Relaxed structures from a DFT study of S on C's site at the single Shockley stacking fault (3,1) on (0001) in SiC (P63mc); 4H polytype

They can include metastable forms, forms that only their symmetry keeps from distorting, and reference structures, such as a clean host or a free molecule. Many lattices were held, and may come from another functional. Learned potentials proposed many of the starting structures, and made any amorphous part.

A periodic cell with the fault and a point defect at one site (143 C, 1 S and 144 Si atoms), relaxed in r2SCAN:
288
Lattice="9.2277 -5.3276 0 0 10.6552 0 -1.538 -0.8879 30.2142" pbc="T T T"
Si 4.636 -2.669 0.008
Si 6.171 -0.01 0.008
Si 7.671 2.654 0.007
Si 6.132 5.319 0.007
Si 0.003 5.354 0.007
Si 3.076 5.354 0.007
Si 3.368 -0.167 0.106
Si 1.537 2.991 0.102
Si 8.966 5.179 0.099
C 4.62 -2.666 1.903
C 7.694 -2.661 1.895
C -0.016 -0.007 1.925
C 3.099 -0.008 1.927
C 6.161 0.004 1.903
C 1.541 2.69 1.925
C 4.615 2.666 1.895
C 7.69 2.663 1.902
C 0 5.337 1.902
C 3.082 5.336 1.903
C 6.15 5.332 1.902
C 1.541 7.997 1.895
Si 7.674 -4.428 2.543
Si 3.083 -1.792 2.544
Si 6.154 -1.772 2.526
Si 1.541 0.892 2.521
Si 4.636 0.899 2.545
Si 7.693 0.892 2.536
Si -0.013 3.569 2.544
Si 3.095 3.568 2.544
Si 6.154 3.555 2.526
Si 1.541 6.219 2.526
Si 4.617 6.219 2.536
Si 0 8.863 2.544
C 7.689 -4.434 4.421
C 3.079 -1.777 4.421
C 6.155 -1.773 4.414
C 1.54 0.892 4.407
C 4.62 0.894 4.422
C 7.692 0.892 4.422
C -0.001 3.558 4.421
C 3.082 3.557 4.421
C 6.154 3.555 4.413
C 1.54 6.22 4.414
C 4.617 6.219 4.422
C 0.003 8.879 4.421
Si 1.54 -0.886 5.048
Si 4.618 -0.885 5.05
Si 0.001 1.78 5.048
Si 3.08 1.78 5.049
Si 1.54 4.445 5.049
Si 7.69 4.442 5.049
Si 6.151 -3.546 5.053
Si 7.689 -0.883 5.053
Si 6.157 1.782 5.053
Si 4.62 4.445 5.053
Si 0.003 7.104 5.053
Si 3.078 7.103 5.053
C 6.153 -3.548 6.941
C 1.54 -0.884 6.937
C 4.616 -0.885 6.938
C 7.69 -0.885 6.941
C 0.002 1.779 6.937
C 3.077 1.778 6.937
C 6.154 1.78 6.941
C 1.54 4.443 6.938
C 4.617 4.442 6.941
C 7.691 4.443 6.938
C 0.002 7.106 6.941
C 3.077 7.106 6.941
Si 7.692 -4.436 7.564
Si 3.077 -1.773 7.564
Si 6.153 -1.773 7.566
Si 1.54 0.891 7.563
Si 4.616 0.891 7.564
Si 7.692 0.891 7.565
Si 0.001 3.555 7.564
Si 3.078 3.555 7.564
Si 6.154 3.555 7.566
Si 1.54 6.218 7.566
Si 4.616 6.218 7.565
Si 0.002 8.882 7.564
C 7.692 -4.437 9.446
C 3.078 -1.773 9.446
C 6.154 -1.773 9.448
C 1.54 0.891 9.446
C 4.616 0.891 9.447
C 7.692 0.891 9.448
C 0.002 3.554 9.446
C 3.078 3.554 9.447
C 6.154 3.555 9.448
C 1.54 6.218 9.448
C 4.616 6.218 9.448
C 0.002 8.882 9.447
Si 4.616 -2.661 10.079
Si 7.692 -2.661 10.079
Si 0.002 0.003 10.079
Si 3.078 0.003 10.079
Si 6.154 0.003 10.08
Si 1.54 2.666 10.079
Si 4.616 2.667 10.079
Si 7.692 2.667 10.079
Si 0.002 5.33 10.079
Si 3.078 5.33 10.08
Si 6.154 5.33 10.079
Si 1.54 7.994 10.079
C 4.615 -2.662 11.968
C 7.692 -2.662 11.968
C 0.002 0.002 11.968
C 3.077 0.002 11.968
C 6.154 0.002 11.969
C 1.54 2.666 11.968
C 4.616 2.666 11.968
C 7.692 2.666 11.968
C 0.002 5.329 11.968
C 3.078 5.33 11.969
C 6.154 5.33 11.968
C 1.54 7.994 11.968
Si 7.691 -4.438 12.593
Si 3.078 -1.773 12.593
Si 6.153 -1.774 12.593
Si 1.54 0.89 12.593
Si 4.615 0.889 12.593
Si 7.692 0.89 12.593
Si 0.002 3.554 12.593
Si 3.077 3.553 12.593
Si 6.154 3.554 12.593
Si 1.539 6.217 12.593
Si 4.616 6.218 12.593
Si 0.001 8.881 12.593
C 7.691 -4.438 14.477
C 3.077 -1.774 14.477
C 6.153 -1.775 14.477
C 1.539 0.889 14.478
C 4.615 0.889 14.477
C 7.691 0.889 14.478
C 0.001 3.553 14.477
C 3.077 3.553 14.477
C 6.153 3.553 14.477
C 1.539 6.217 14.477
C 4.615 6.217 14.478
C 0.001 8.881 14.477
Si 6.154 -3.55 15.099
Si 1.537 -0.888 15.101
Si 4.616 -0.886 15.099
Si 7.689 -0.888 15.101
Si -0.001 1.776 15.101
Si 3.078 1.778 15.099
Si 6.151 1.776 15.101
Si 1.54 4.442 15.099
Si 4.613 4.44 15.101
Si 7.692 4.442 15.099
Si 0.002 7.105 15.099
Si 3.075 7.104 15.101
C 6.151 -3.552 16.986
C 1.537 -0.888 16.987
C 4.613 -0.888 16.986
C 7.689 -0.888 16.987
C -0.001 1.776 16.987
C 3.075 1.776 16.986
C 6.151 1.776 16.987
C 1.537 4.439 16.986
C 4.613 4.44 16.987
C 7.689 4.44 16.987
C -0.001 7.103 16.986
C 3.075 7.104 16.987
Si 4.612 -2.665 17.613
Si 7.689 -2.663 17.611
Si 0 0 17.611
Si 3.074 -0.001 17.613
Si 6.151 0 17.61
Si 1.536 2.663 17.613
Si 4.613 2.664 17.61
Si 7.688 2.663 17.613
Si -0.002 5.327 17.613
Si 3.076 5.328 17.61
Si 6.149 5.327 17.613
Si 1.538 7.992 17.611
C 4.611 -2.665 19.506
C 7.687 -2.665 19.506
C -0.003 -0.001 19.506
C 3.073 -0.001 19.507
C 6.149 -0.001 19.505
C 1.535 2.663 19.507
C 4.61 2.662 19.505
C 7.687 2.662 19.507
C -0.003 5.327 19.506
C 3.073 5.326 19.505
C 6.149 5.327 19.507
C 1.535 7.99 19.506
Si 6.149 -3.553 20.131
Si 1.535 -0.889 20.129
Si 4.612 -0.89 20.13
Si 7.687 -0.888 20.129
Si -0.003 1.775 20.129
Si 3.073 1.775 20.131
Si 6.148 1.774 20.129
Si 1.535 4.44 20.13
Si 4.61 4.438 20.129
Si 7.686 4.438 20.13
Si -0.003 7.102 20.131
Si 3.074 7.102 20.129
C 6.149 -3.553 22.026
C 1.536 -0.89 22.025
C 4.613 -0.89 22.024
C 7.687 -0.887 22.023
C -0.003 1.776 22.025
C 3.073 1.775 22.026
C 6.147 1.774 22.023
C 1.534 4.441 22.024
C 4.609 4.437 22.023
C 7.685 4.438 22.025
C -0.003 7.103 22.026
C 3.075 7.102 22.023
Si 4.611 -2.665 22.647
Si 7.686 -2.66 22.642
Si -0.003 -0.001 22.636
Si 3.077 -0.003 22.642
Si 6.149 -0.001 22.644
Si 1.535 2.667 22.642
Si 4.611 2.663 22.647
Si 7.684 2.661 22.642
Si -0.003 5.327 22.647
Si 3.073 5.327 22.644
Si 6.145 5.325 22.642
Si 1.538 7.988 22.642
C 4.612 -2.664 24.538
C 7.687 -2.656 24.531
C -0.002 0 24.534
C 3.081 -0.003 24.531
C 6.15 0.001 24.532
C 1.537 2.672 24.531
C 4.612 2.664 24.538
C 7.682 2.659 24.531
C -0.002 5.328 24.538
C 3.074 5.328 24.532
C 6.143 5.325 24.531
C 1.542 7.987 24.531
Si 7.67 -4.429 25.133
Si 1.554 0.899 25.133
Si -0.002 8.859 25.133
Si 3.076 -1.777 25.17
Si 6.147 -1.771 25.167
Si 4.618 0.889 25.167
Si 7.686 0.884 25.167
Si -0.002 3.555 25.169
Si 3.077 3.557 25.167
Si 6.148 3.551 25.169
Si 1.539 6.211 25.167
Si 4.607 6.216 25.167
C 7.67 -4.427 27.036
C 1.556 0.9 27.035
C -0.001 8.859 27.036
C 3.077 -1.776 27.069
C 6.15 -1.769 27.061
C 4.618 0.889 27.061
C 7.686 0.887 27.062
C -0.001 3.556 27.068
C 3.077 3.557 27.062
C 6.149 3.552 27.069
C 1.541 6.213 27.061
C 4.609 6.216 27.062
Si -0.001 0.002 27.396
Si 4.624 -2.668 27.695
Si 7.681 -2.651 27.685
Si 3.088 0.003 27.685
Si 6.151 0.002 27.692
Si 1.545 2.675 27.685
Si 4.604 2.66 27.696
Si 7.684 2.654 27.686
Si 0 5.341 27.695
Si 3.076 5.329 27.692
Si 6.139 5.331 27.686
Si 1.542 7.98 27.685
C 4.621 -2.664 29.581
C 7.662 -2.631 29.572
S 0.012 0.007 29.585
C 3.116 0.014 29.572
C 6.154 0.004 29.583
C 7.679 2.632 29.576
C 1.566 2.696 29.573
C 4.611 2.665 29.583
C 0.001 5.336 29.582
C 3.079 5.331 29.583
C 6.117 5.337 29.575
C 1.549 7.952 29.571
Si 6.147 -3.546 30.207
Si 3.082 1.782 30.207
Si 0 7.099 30.207

A periodic cell with the fault and a point defect at one site (143 C, 1 S and 144 Si atoms), relaxed in r2SCAN:
288
Lattice="9.2277 -5.3276 0 0 10.6552 0 -1.538 -0.8879 30.2142" pbc="T T T"
Si 4.638 -2.58 0.027
Si 6.093 -0.06 0.027
Si 9.207 0.03 0.005
Si 7.657 2.632 0.005
Si 6.117 5.334 0.005
Si 3.089 5.375 0.005
Si 1.54 2.905 0.078
Si 9.023 5.208 0.077
Si 3.628 -0.317 0.194
C 4.623 -2.679 1.923
C 7.698 -2.665 1.897
C -0.014 -0.009 1.919
C 3.102 -0.011 1.949
C 6.172 0.005 1.924
C 1.542 2.685 1.919
C 4.615 2.662 1.9
C 7.69 2.661 1.904
C 0.004 5.332 1.904
C 3.081 5.333 1.904
C 6.153 5.326 1.904
C 1.543 7.996 1.9
Si 7.677 -4.432 2.54
Si 6.153 -1.774 2.53
Si 1.548 0.885 2.514
Si 7.698 0.889 2.538
Si -0.011 3.563 2.54
Si 3.095 3.563 2.539
Si 6.154 3.55 2.526
Si 1.543 6.219 2.526
Si 4.62 6.213 2.538
Si 0.002 8.862 2.539
Si 3.089 -1.793 2.557
Si 4.638 0.89 2.558
C 7.69 -4.438 4.421
C 3.078 -1.783 4.436
C 6.158 -1.776 4.421
C 1.539 0.89 4.407
C 4.624 0.894 4.436
C 7.698 0.892 4.428
C 0.001 3.555 4.421
C 3.081 3.554 4.421
C 6.155 3.552 4.417
C 1.542 6.217 4.417
C 4.617 6.21 4.428
C 0.003 8.878 4.421
Si 1.541 -0.887 5.048
Si 0.002 1.777 5.046
Si 3.079 1.777 5.048
Si 1.541 4.442 5.048
Si 7.691 4.44 5.048
Si 6.152 -3.55 5.053
Si 4.62 -0.889 5.053
Si 7.691 -0.885 5.053
Si 6.161 1.779 5.057
Si 4.62 4.439 5.054
Si 0.006 7.103 5.054
Si 3.08 7.098 5.057
C 6.153 -3.552 6.944
C 1.539 -0.885 6.94
C 4.616 -0.888 6.944
C 7.691 -0.887 6.944
C 0.001 1.777 6.939
C 3.075 1.776 6.94
C 6.156 1.778 6.947
C 1.54 4.44 6.941
C 4.616 4.437 6.945
C 7.691 4.44 6.941
C 0.005 7.105 6.945
C 3.078 7.101 6.947
Si 7.691 -4.439 7.563
Si 3.077 -1.776 7.563
Si 6.154 -1.775 7.565
Si 1.538 0.889 7.563
Si 4.616 0.889 7.563
Si 7.693 0.889 7.566
Si 0.001 3.553 7.563
Si 3.077 3.552 7.564
Si 6.154 3.552 7.567
Si 1.54 6.215 7.567
Si 4.616 6.214 7.566
Si 0.002 8.881 7.564
C 7.691 -4.439 9.449
C 3.076 -1.775 9.449
C 1.538 0.889 9.449
C 4.614 0.889 9.449
C 0.001 3.552 9.449
C 3.076 3.552 9.45
C 0.001 8.881 9.449
C 6.152 -1.775 9.451
C 7.691 0.889 9.451
C 6.153 3.553 9.451
C 1.538 6.215 9.451
C 4.615 6.216 9.451
Si 4.614 -2.663 10.078
Si 7.69 -2.663 10.078
Si 0 0.001 10.078
Si 3.076 0.001 10.078
Si 6.152 0.001 10.078
Si 1.538 2.665 10.078
Si 4.614 2.665 10.078
Si 7.691 2.665 10.079
Si 0.001 5.328 10.079
Si 3.077 5.328 10.079
Si 6.153 5.329 10.079
Si 1.538 7.992 10.078
C 4.613 -2.663 11.97
C 7.689 -2.663 11.97
C -0.001 0.001 11.97
C 3.075 0.001 11.97
C 6.151 0.001 11.97
C 1.537 2.665 11.97
C 4.613 2.665 11.97
C 7.689 2.665 11.971
C -0.001 5.328 11.971
C 3.075 5.329 11.971
C 6.151 5.329 11.971
C 1.537 7.993 11.97
Si 7.689 -4.438 12.592
Si 3.075 -1.775 12.592
Si 6.151 -1.775 12.592
Si 1.537 0.889 12.592
Si 4.613 0.889 12.592
Si 7.689 0.889 12.592
Si -0.001 3.553 12.592
Si 3.075 3.553 12.592
Si 6.151 3.553 12.592
Si 1.537 6.217 12.592
Si 4.613 6.217 12.592
Si -0.001 8.881 12.592
C 7.688 -4.438 14.478
C 3.074 -1.774 14.478
C 6.15 -1.774 14.478
C 1.536 0.889 14.478
C 4.612 0.889 14.478
C 7.688 0.889 14.478
C -0.002 3.553 14.478
C 3.074 3.553 14.478
C 6.15 3.553 14.478
C 1.536 6.217 14.478
C 4.612 6.217 14.478
C -0.002 8.881 14.478
Si 6.15 -3.55 15.101
Si 1.536 -0.886 15.102
Si 4.612 -0.887 15.101
Si 7.688 -0.887 15.101
Si -0.002 1.777 15.102
Si 3.074 1.777 15.101
Si 6.15 1.777 15.101
Si 1.536 4.441 15.101
Si 4.612 4.441 15.101
Si 7.688 4.441 15.102
Si -0.002 7.105 15.101
Si 3.074 7.105 15.101
C 6.149 -3.551 16.987
C 1.535 -0.887 16.988
C 4.61 -0.887 16.987
C 7.687 -0.887 16.987
C -0.003 1.777 16.988
C 3.073 1.777 16.987
C 6.149 1.777 16.987
C 1.535 4.441 16.987
C 4.611 4.441 16.987
C 7.686 4.441 16.988
C -0.003 7.105 16.987
C 3.073 7.105 16.987
Si 4.61 -2.663 17.615
Si 7.686 -2.663 17.615
Si -0.004 0.001 17.616
Si 3.072 0.001 17.616
Si 6.148 0.001 17.615
Si 1.535 2.665 17.616
Si 4.61 2.665 17.615
Si 7.686 2.665 17.616
Si -0.004 5.329 17.615
Si 3.072 5.329 17.615
Si 6.148 5.329 17.615
Si 1.534 7.992 17.616
C 4.609 -2.663 19.506
C 7.685 -2.662 19.506
C -0.005 0.001 19.507
C 3.071 0.001 19.507
C 6.147 0.001 19.505
C 1.533 2.666 19.507
C 4.608 2.665 19.506
C 7.684 2.664 19.507
C -0.005 5.329 19.505
C 3.071 5.329 19.505
C 6.147 5.329 19.506
C 1.533 7.992 19.507
Si 6.146 -3.55 20.134
Si 1.533 -0.887 20.134
Si 4.609 -0.887 20.134
Si 7.685 -0.886 20.133
Si -0.005 1.778 20.133
Si 3.071 1.777 20.134
Si 6.145 1.777 20.133
Si 1.532 4.442 20.133
Si 4.608 4.44 20.133
Si 7.684 4.44 20.133
Si -0.005 7.105 20.134
Si 3.072 7.104 20.134
C 6.146 -3.55 22.026
C 1.532 -0.886 22.026
C 4.609 -0.887 22.025
C 7.684 -0.884 22.023
C -0.006 1.78 22.024
C 3.07 1.778 22.026
C 6.143 1.777 22.024
C 1.531 4.444 22.023
C 4.606 4.44 22.023
C 7.682 4.441 22.024
C -0.006 7.106 22.026
C 3.072 7.105 22.025
Si 7.683 -2.658 22.644
Si -0.007 0.003 22.641
Si 3.073 0.001 22.646
Si 6.146 0.003 22.648
Si 1.532 2.67 22.645
Si 7.68 2.663 22.645
Si 3.07 5.329 22.648
Si 6.142 5.328 22.644
Si 1.535 7.991 22.646
Si 4.608 -2.662 22.651
Si 4.607 2.666 22.65
Si -0.007 5.33 22.65
C 4.608 -2.661 24.538
C 7.683 -2.653 24.529
C -0.009 0.005 24.533
C 3.076 0.002 24.531
C 6.147 0.004 24.532
C 1.533 2.675 24.53
C 4.607 2.668 24.537
C 7.677 2.662 24.53
C -0.007 5.331 24.537
C 3.07 5.329 24.532
C 6.139 5.328 24.529
C 1.536 7.99 24.531
Si 7.664 -4.425 25.137
Si 1.546 0.902 25.136
Si -0.008 8.865 25.136
Si 3.071 -1.773 25.174
Si 6.145 -1.767 25.168
Si 4.614 0.893 25.169
Si 7.682 0.887 25.173
Si -0.006 3.558 25.169
Si 3.072 3.558 25.173
Si 6.143 3.554 25.169
Si 1.534 6.212 25.169
Si 4.602 6.217 25.168
C 7.661 -4.422 27.036
C 1.544 0.906 27.03
C -0.012 8.867 27.03
C 3.073 -1.773 27.068
C 6.151 -1.766 27.056
C 4.615 0.894 27.056
C 7.682 0.89 27.068
C -0.006 3.559 27.066
C 3.071 3.559 27.068
C 6.143 3.554 27.066
C 1.534 6.212 27.056
C 4.606 6.213 27.056
Si -0.01 0.007 27.427
Si 4.627 -2.671 27.69
Si 7.681 -2.645 27.688
Si 3.081 0.012 27.684
Si 6.141 0.001 27.705
Si 1.535 2.68 27.689
Si 4.602 2.662 27.7
Si 7.675 2.661 27.688
Si -0.004 5.34 27.699
Si 3.071 5.337 27.705
Si 6.133 5.327 27.688
Si 1.532 7.982 27.684
C 4.67 -2.695 29.546
C 3.115 0.064 29.535
C 1.503 7.927 29.534
C 7.68 -2.634 29.582
S 0.061 -0.031 29.593
C 6.131 -0.013 29.591
C 7.661 2.635 29.583
C 1.549 2.706 29.583
C 4.609 2.674 29.589
C -0.01 5.33 29.589
C 6.124 5.323 29.582
C 3.079 5.354 29.591
Si 6.16 -3.555 30.208
Si 3.077 1.786 30.209
Si -0.007 7.1 30.21

A periodic cell with the fault and a point defect at one site (143 C, 1 S and 144 Si atoms), relaxed in r2SCAN:
288
Lattice="9.2277 -5.3276 0 0 10.6552 0 -1.538 -0.8879 30.2142" pbc="T T T"
S 0.002 0.002 1.823
C 4.613 -2.661 1.898
C 7.679 -2.633 1.906
C 3.109 -0.001 1.906
C 6.153 0.002 1.89
C 7.673 2.64 1.905
C 1.553 2.694 1.906
C 4.619 2.667 1.898
C 0.002 5.326 1.898
C 3.078 5.329 1.89
C 6.122 5.326 1.906
C 1.559 7.967 1.906
Si 3.085 -1.778 2.531
Si 6.133 -1.753 2.522
Si 4.644 0.897 2.522
Si 7.683 0.862 2.522
Si 6.147 3.549 2.531
Si 0.002 3.562 2.531
Si 3.098 3.575 2.522
Si 1.548 6.189 2.522
Si 4.587 6.224 2.522
Si 7.498 -4.326 2.604
Si 1.733 1.001 2.604
Si 0.002 8.658 2.604
C 7.675 -4.429 4.445
C 3.079 -1.776 4.42
C 6.148 -1.771 4.417
C 1.556 0.899 4.445
C 4.621 0.893 4.417
C 7.692 0.883 4.417
C 0.001 3.555 4.42
C 3.083 3.556 4.418
C 6.152 3.552 4.42
C 1.54 6.21 4.417
C 4.61 6.22 4.417
C 0.002 8.862 4.445
Si 6.13 -3.537 5.074
Si 1.551 -0.893 5.056
Si 4.615 -0.882 5.053
Si 7.687 -0.889 5.053
Si 0.001 1.79 5.056
Si 3.101 1.791 5.074
Si 6.157 1.775 5.053
Si 1.543 4.439 5.053
Si 4.615 4.445 5.053
Si 7.68 4.434 5.056
Si 0.002 7.077 5.074
Si 3.074 7.102 5.053
C 1.538 -0.887 6.941
C 4.613 -0.885 6.944
C 7.689 -0.889 6.944
C 0.001 1.776 6.941
C 6.155 1.776 6.943
C 1.54 4.438 6.943
C 4.616 4.442 6.944
C 7.691 4.441 6.941
C 3.074 7.104 6.943
C 6.147 -3.548 6.953
C 3.082 1.78 6.954
C 0.001 7.097 6.953
Si 7.689 -4.438 7.57
Si 3.077 -1.776 7.569
Si 6.15 -1.772 7.574
Si 1.54 0.889 7.57
Si 4.619 0.889 7.574
Si 7.688 0.885 7.574
Si 0.001 3.553 7.569
Si 3.079 3.556 7.574
Si 6.152 3.552 7.569
Si 1.541 6.212 7.574
Si 4.611 6.216 7.574
Si 0.001 8.879 7.57
C 7.69 -4.439 9.45
C 1.539 0.888 9.45
C 0 8.879 9.45
C 3.076 -1.776 9.45
C 6.151 -1.775 9.453
C 4.616 0.888 9.453
C 7.69 0.887 9.453
C 0 3.551 9.45
C 3.077 3.553 9.453
C 6.153 3.552 9.45
C 1.539 6.214 9.453
C 4.613 6.216 9.453
Si 4.614 -2.663 10.085
Si 7.69 -2.663 10.084
Si 0.001 0 10.083
Si 3.077 0 10.084
Si 6.152 0 10.088
Si 1.539 2.664 10.084
Si 4.615 2.664 10.085
Si 7.69 2.664 10.084
Si 0 5.327 10.085
Si 3.076 5.328 10.087
Si 6.152 5.328 10.084
Si 1.538 7.991 10.084
C 4.613 -2.664 11.972
C 7.69 -2.664 11.971
C 0 0 11.97
C 3.076 0 11.971
C 6.152 0 11.973
C 1.538 2.663 11.971
C 4.614 2.664 11.971
C 7.69 2.663 11.971
C 0 5.327 11.972
C 3.076 5.327 11.973
C 6.152 5.328 11.971
C 1.538 7.991 11.971
Si 7.69 -4.44 12.597
Si 3.075 -1.776 12.598
Si 6.152 -1.776 12.598
Si 1.538 0.888 12.597
Si 4.614 0.888 12.598
Si 7.69 0.888 12.598
Si 0 3.551 12.598
Si 3.076 3.551 12.598
Si 6.152 3.552 12.598
Si 1.538 6.215 12.598
Si 4.614 6.215 12.598
Si 0 8.879 12.597
C 7.69 -4.44 14.478
C 3.076 -1.776 14.478
C 6.152 -1.776 14.479
C 1.538 0.888 14.478
C 4.614 0.888 14.479
C 7.69 0.888 14.479
C 0 3.551 14.478
C 3.076 3.551 14.479
C 6.152 3.552 14.478
C 1.538 6.215 14.479
C 4.614 6.215 14.479
C 0 8.879 14.478
Si 6.152 -3.552 15.106
Si 1.538 -0.888 15.106
Si 4.613 -0.888 15.106
Si 7.689 -0.889 15.106
Si 0 1.775 15.106
Si 3.076 1.776 15.106
Si 6.152 1.776 15.106
Si 1.538 4.439 15.106
Si 4.614 4.439 15.106
Si 7.69 4.439 15.106
Si 0 7.103 15.106
Si 3.075 7.103 15.106
C 6.151 -3.552 16.987
C 1.537 -0.888 16.987
C 4.613 -0.888 16.986
C 7.689 -0.888 16.987
C -0.001 1.775 16.987
C 3.075 1.775 16.987
C 6.151 1.776 16.987
C 1.537 4.439 16.986
C 4.613 4.439 16.987
C 7.689 4.439 16.987
C -0.001 7.103 16.987
C 3.075 7.103 16.987
Si 4.613 -2.664 17.619
Si 7.689 -2.664 17.62
Si -0.001 -0.001 17.62
Si 3.075 -0.001 17.619
Si 6.151 0 17.619
Si 1.537 2.663 17.619
Si 4.613 2.663 17.62
Si 7.689 2.663 17.62
Si -0.001 5.327 17.619
Si 3.075 5.327 17.619
Si 6.151 5.327 17.62
Si 1.537 7.991 17.619
C 4.613 -2.664 19.505
C 7.688 -2.663 19.505
C -0.001 -0.001 19.505
C 3.075 -0.001 19.504
C 6.15 -0.001 19.505
C 1.536 2.664 19.504
C 4.611 2.663 19.505
C 7.688 2.663 19.505
C -0.001 5.327 19.505
C 3.074 5.326 19.505
C 6.15 5.327 19.505
C 1.537 7.99 19.505
Si 6.15 -3.552 20.137
Si 1.537 -0.889 20.137
Si 4.612 -0.889 20.138
Si 7.688 -0.886 20.136
Si -0.002 1.776 20.137
Si 3.072 1.774 20.136
Si 6.15 1.775 20.137
Si 1.536 4.439 20.138
Si 4.612 4.439 20.137
Si 7.688 4.439 20.137
Si -0.001 7.102 20.137
Si 3.076 7.102 20.136
C 6.151 -3.551 22.023
C 1.537 -0.889 22.023
C 4.613 -0.888 22.025
C 7.688 -0.884 22.022
C -0.002 1.777 22.023
C 3.07 1.773 22.021
C 6.149 1.775 22.023
C 1.537 4.439 22.025
C 4.612 4.438 22.023
C 7.688 4.439 22.023
C 0 7.103 22.023
C 3.079 7.101 22.022
Si 7.689 -2.658 22.645
Si -0.001 0 22.65
Si 4.607 2.66 22.645
Si 7.689 2.663 22.65
Si 6.15 5.328 22.65
Si 1.542 7.988 22.645
Si 4.614 -2.664 22.653
Si 3.074 -0.001 22.653
Si 6.15 0.001 22.653
Si 1.535 2.663 22.653
Si -0.001 5.329 22.653
Si 3.075 5.326 22.653
C 4.616 -2.663 24.536
C 7.689 -2.653 24.52
C 0 0.001 24.528
C 3.075 -0.002 24.536
C 6.15 0.002 24.536
C 1.535 2.665 24.536
C 4.604 2.659 24.521
C 7.69 2.663 24.529
C 0.001 5.329 24.536
C 3.076 5.326 24.536
C 6.15 5.329 24.529
C 1.547 7.986 24.52
Si 7.69 -4.427 25.15
Si 3.076 -1.778 25.167
Si 6.153 -1.774 25.167
Si 1.537 0.888 25.172
Si 4.611 0.889 25.167
Si 7.69 0.889 25.172
Si 3.075 3.55 25.167
Si 6.141 3.546 25.15
Si -0.002 3.554 25.167
Si 1.54 6.216 25.167
Si 4.614 6.216 25.172
Si 0.011 8.874 25.15
C 7.691 -4.397 27.018
C 6.116 3.532 27.018
C 0.037 8.859 27.018
C 3.081 -1.777 27.066
C 6.152 -1.77 27.066
C 1.53 0.884 27.056
C 4.61 0.886 27.066
C 7.691 0.898 27.056
C 0.001 3.558 27.066
C 3.072 3.55 27.066
C 1.543 6.214 27.066
C 4.623 6.212 27.056
Si 4.62 -2.672 27.677
Si 7.69 -2.66 27.672
Si -0.056 -0.032 27.67
Si 3.066 0.002 27.677
Si 6.159 0.01 27.677
Si 1.534 2.655 27.677
Si 4.612 2.663 27.672
Si 7.691 2.73 27.67
Si -0.005 5.338 27.677
Si 3.088 5.329 27.677
Si 6.21 5.296 27.67
Si 1.542 7.991 27.672
Si 7.691 4.441 29.495
C 4.609 -2.657 29.581
C 7.691 -2.67 29.588
C 0.066 0.038 29.576
C 3.085 0.005 29.581
C 6.152 -0.006 29.58
C 7.692 2.591 29.575
C 1.546 2.67 29.581
C 4.622 2.669 29.588
C 0.003 5.321 29.581
C 3.07 5.332 29.581
C 6.089 5.366 29.575
C 1.533 7.997 29.588
Si 6.14 -3.55 30.197
Si 3.076 -3.549 30.198
Si 1.547 -0.875 30.197
Si 4.615 -0.886 30.188
Si 0.015 1.777 30.197
Si 3.079 1.778 30.198
Si 6.161 1.766 30.197
Si -1.536 4.44 30.198
Si 1.54 4.441 30.188
Si 4.609 4.453 30.197
Si -0.005 7.093 30.197
